Relaxed structures: Cs2AgAs

One point defect at a time was put into Cs2AgAs: As vacancy; Cs vacancy; Cs interstitial. The perfect cell has 32 atoms. Its lattice was held, and the atoms relaxed.

A neutral As vacancy in Cs2AgAs (Cmcm), 32-atom cell, relaxed in r2SCAN:
{"group": "Amm2", "cell": {"a": 11.176, "b": 12.921, "c": 16.391}, "sites": [["Ag", "4d", 0, 0.1233, 0.8756], ["Ag", "4d", 0, 0.1268, 0.376], ["Ag", "4e", 0.5, 0.1057, 0.1308], ["Ag", "4e", 0.5, 0.1243, 0.6219], ["As", "2a", 0, 0, 0.257], ["As", "2a", 0, 0, 0.7544], ["As", "2b", 0.5, 0, 0.5016], ["As", "4d", 0, 0.2477, 0.996], ["As", "4e", 0.5, 0.2486, 0.7409], ["Cs", "4c", 0.1686, 0, 0.5528], ["Cs", "4c", 0.1709, 0, 0.0548], ["Cs", "4c", 0.3262, 0, 0.7945], ["Cs", "4c", 0.3292, 0, 0.3035], ["Cs", "8f", 0.1689, 0.2481, 0.199], ["Cs", "8f", 0.3283, 0.246, 0.4484]]}

A neutral As vacancy in Cs2AgAs (Cmcm), 32-atom cell, relaxed in PBEsol:
{"group": "Amm2", "cell": {"a": 10.999, "b": 12.637, "c": 16.132}, "sites": [["Ag", "4d", 0, 0.1233, 0.8757], ["Ag", "4d", 0, 0.1267, 0.3759], ["Ag", "4e", 0.5, 0.1074, 0.13], ["Ag", "4e", 0.5, 0.1241, 0.6218], ["As", "2a", 0, 0, 0.2551], ["As", "2a", 0, 0, 0.7527], ["As", "2b", 0.5, 0, 0.4995], ["As", "4d", 0, 0.2478, 0.9977], ["As", "4e", 0.5, 0.2485, 0.7426], ["Cs", "4c", 0.169, 0, 0.5527], ["Cs", "4c", 0.1713, 0, 0.0551], ["Cs", "4c", 0.3257, 0, 0.7954], ["Cs", "4c", 0.329, 0, 0.3028], ["Cs", "8f", 0.1691, 0.2485, 0.1989], ["Cs", "8f", 0.3281, 0.2463, 0.4485]]}

A neutral Cs vacancy in Cs2AgAs (Cmcm), 32-atom cell, spin-polarized, relaxed in r2SCAN:
31
Lattice="0 8.1953 6.4605 0 -8.1953 6.4605 11.1758 0 0" pbc="T T T"
As 0.265 -1.769 1.615
Cs 4.294 -1.315 1.615
Ag 5.554 4.02 3.183
Ag 0.087 0.128 3.256
Cs 9.205 -2.765 4.609
Cs 7.496 0.964 4.558
Cs 1.857 -2.844 4.825
Cs 3.624 1.133 4.821
As 5.546 5.945 4.764
As 5.546 -2.251 4.927
As 11.115 2.055 4.894
Cs 1.857 5.352 4.866
Cs 9.205 5.431 5.082
Ag 0.087 -8.067 6.435
Ag 5.597 3.976 6.377
Ag 5.554 -4.175 6.508
Ag 11.132 0.063 6.473
As 5.523 -6.127 8.076
Cs 1.886 -5.25 8.076
Cs 9.231 -5.188 8.076
As 11.153 -1.901 8.076
Cs 3.679 -1.213 8.076
Cs 7.484 -1.169 8.076
As 5.538 2.095 8.076
Cs 9.15 2.911 8.076
Cs 1.868 2.974 8.076
Ag 11.132 0.063 9.678
Ag 5.597 3.976 9.774
Cs 3.624 1.133 11.33
As 11.115 2.055 11.258
Cs 7.496 0.964 11.593

A neutral Cs vacancy in Cs2AgAs (Cmcm), 32-atom cell, spin-polarized, relaxed in PBEsol (doubtful):
31
Lattice="0 8.0661 6.3184 0 -8.0661 6.3184 10.9987 0 0" pbc="T T T"
As 0.235 -1.809 1.58
Cs 4.185 -1.28 1.58
As 5.452 2.014 1.58
Ag 5.469 3.967 3.116
Ag 0.081 0.105 3.169
Cs 7.392 0.937 4.447
Cs 9.052 -2.738 4.529
Cs 1.833 -2.802 4.719
Cs 3.573 1.122 4.716
As 5.452 5.895 4.664
As 5.452 -2.171 4.813
As 10.946 2.041 4.768
Cs 1.833 5.264 4.759
Cs 9.052 5.328 4.949
Ag 5.509 3.925 6.238
Ag 0.081 -7.961 6.309
Ag 10.954 0.064 6.32
Ag 5.469 -4.1 6.362
Cs 1.869 -5.169 7.898
Cs 9.087 -5.105 7.898
As 10.974 -1.888 7.898
Cs 3.615 -1.187 7.898
Cs 7.365 -1.139 7.898
As 5.454 2.041 7.898
Cs 1.845 2.928 7.898
Cs 9.002 2.878 7.898
Ag 10.954 0.064 9.476
Ag 5.509 3.925 9.558
As 10.946 2.041 11.028
Cs 3.573 1.122 11.081
Cs 7.392 0.937 11.349

A neutral Cs interstitial in Cs2AgAs (Cmcm), 32-atom cell, relaxed in r2SCAN:
33
Lattice="0 8.1953 6.4605 0 -8.1953 6.4605 11.1758 0 0" pbc="T T T"
Cs 7.7 -1.164 1.57
Cs 3.919 -1.361 1.697
Ag 11.006 0.099 2.843
Ag 6.064 -4.043 3.252
Cs 3.011 -4.399 4.296
Cs 4.036 1.607 4.749
As 11.165 1.846 4.707
Cs 1.891 5.217 4.729
Cs 9.542 -2.903 4.803
Cs 7.647 1.238 4.815
Cs 9.343 5.251 4.811
As 5.707 5.734 4.847
As 5.869 -2.034 4.85
Cs 1.873 -1.271 4.964
Ag 5.812 -4.084 6.385
Ag 0.111 8.119 6.41
Ag 10.777 0.178 6.688
Ag 5.695 4.019 6.71
Cs 1.706 2.723 7.677
As 5.593 -6.152 7.846
Cs 9.245 -5.207 7.941
Cs 1.876 -5.305 8.001
As 0.203 6.11 8.001
As 0.079 -1.967 8.052
Cs 3.91 -1.293 8.104
Cs 7.623 -1.198 8.075
Cs 9.166 2.994 8.159
As 5.487 2.061 8.325
Ag 5.747 -4.17 9.438
Ag 0.05 0.009 9.649
Cs 7.575 1.047 11.282
As 0.026 1.903 11.304
Cs 3.773 0.496 11.447

A neutral Cs interstitial in Cs2AgAs (Cmcm), 32-atom cell, relaxed in PBEsol:
33
Lattice="0 8.0661 6.3184 0 -8.0661 6.3184 10.9987 0 0" pbc="T T T"
Cs 7.587 -1.155 1.529
Cs 3.871 -1.33 1.66
Ag 10.81 0.102 2.761
Ag 5.988 -3.978 3.194
Cs 2.982 -4.323 4.185
As 10.986 1.83 4.603
Cs 1.879 5.125 4.619
Cs 9.359 -2.844 4.696
Cs 7.53 1.225 4.705
Cs 3.974 1.527 4.66
Cs 9.193 5.154 4.707
As 5.623 5.683 4.744
As 5.767 -1.974 4.759
Cs 1.814 -1.278 4.845
Ag 5.718 -4.028 6.25
Ag 10.611 0.17 6.548
Ag 5.612 3.961 6.564
Cs 1.691 2.691 7.495
As 5.492 -6.086 7.685
Cs 1.843 -5.231 7.82
Cs 9.085 -5.122 7.768
As 0.21 6 7.808
As 0.062 -1.963 7.89
Cs 3.842 -1.254 7.922
Cs 7.502 -1.18 7.915
Cs 9.033 2.942 7.97
As 5.41 2.008 8.15
Ag 5.647 -4.103 9.241
Ag 0.055 0.003 9.462
Cs 7.466 1.033 11.044
As 0.018 1.927 11.043
Cs 3.719 0.509 11.197
Ag 0.102 -0.076 12.546
